Relaxed structures: Fm-3m Al(111) on Cmcm SrSn(010)

13 cells of Al(111) on 4 of SrSn(010), with [13-4] along [100]; the film is strained by +2.5% and +0.0% in the plane and −0.8% along its normal. The learned potential PET-MAD placed the film on the substrate, for up to three pairs of terminations. DFT then relaxed up to 6 Å on each side of the interface, with the rest of the substrate held and the rest of the film rigid, and the same atoms of each slab alone.

The strained slab of Fm-3m Al(111) alone (Al78), relaxed in r2SCAN+rVV10:
78
Lattice="0 10.1416 0 -8.9991 -5.0708 0 0 0 25.6" pbc="T T F"
Al -4.238 -2.38 7.044
Al -7.007 -1.6 7.044
Al -2.161 -0.43 7.044
Al -4.93 0.35 7.044
Al -7.699 1.13 7.044
Al -0.085 1.521 7.044
Al -2.854 2.301 7.044
Al -5.622 3.081 7.044
Al -8.391 3.861 7.044
Al -0.777 4.251 7.044
Al -3.546 5.031 7.044
Al -6.315 5.811 7.044
Al -1.469 6.981 7.044
Al -5.84 -2.779 9.381
Al -8.609 -1.999 9.381
Al -3.764 -0.829 9.381
Al -6.533 -0.049 9.381
Al -1.687 1.122 9.381
Al -4.456 1.902 9.381
Al -7.225 2.682 9.381
Al -2.379 3.852 9.381
Al -5.148 4.632 9.381
Al -7.917 5.412 9.381
Al -0.302 5.802 9.381
Al -3.071 6.582 9.381
Al -0.995 8.533 9.381
Al -7.453 -3.156 11.661
Al -5.377 -1.206 11.661
Al -8.146 -0.425 11.661
Al -0.531 -0.035 11.661
Al -3.3 0.745 11.661
Al -6.069 1.525 11.661
Al -8.838 2.305 11.661
Al -1.223 2.695 11.661
Al -3.992 3.475 11.661
Al -6.761 4.255 11.661
Al -1.915 5.425 11.661
Al -4.684 6.205 11.661
Al -2.608 8.156 11.661
Al -4.223 -2.376 13.939
Al -6.992 -1.596 13.939
Al -2.146 -0.426 13.939
Al -4.915 0.355 13.939
Al -7.684 1.135 13.939
Al -0.07 1.525 13.939
Al -2.839 2.305 13.939
Al -5.607 3.085 13.939
Al -8.376 3.865 13.939
Al -0.762 4.255 13.939
Al -3.531 5.035 13.939
Al -6.3 5.816 13.939
Al -1.454 6.986 13.939
Al -5.825 -2.759 16.213
Al -8.594 -1.979 16.213
Al -3.748 -0.809 16.213
Al -6.517 -0.028 16.213
Al -1.671 1.142 16.213
Al -4.441 1.922 16.213
Al -7.21 2.702 16.213
Al -2.364 3.872 16.213
Al -5.133 4.652 16.213
Al -7.902 5.432 16.213
Al -0.287 5.822 16.213
Al -3.056 6.603 16.213
Al -0.979 8.553 16.213
Al -7.441 -3.144 18.515
Al -5.364 -1.194 18.515
Al -8.133 -0.414 18.515
Al -0.518 -0.024 18.515
Al -3.287 0.756 18.515
Al -6.056 1.536 18.515
Al -8.825 2.316 18.515
Al -1.211 2.707 18.515
Al -3.979 3.487 18.515
Al -6.748 4.267 18.515
Al -1.903 5.437 18.515
Al -4.672 6.217 18.515
Al -2.595 8.167 18.515
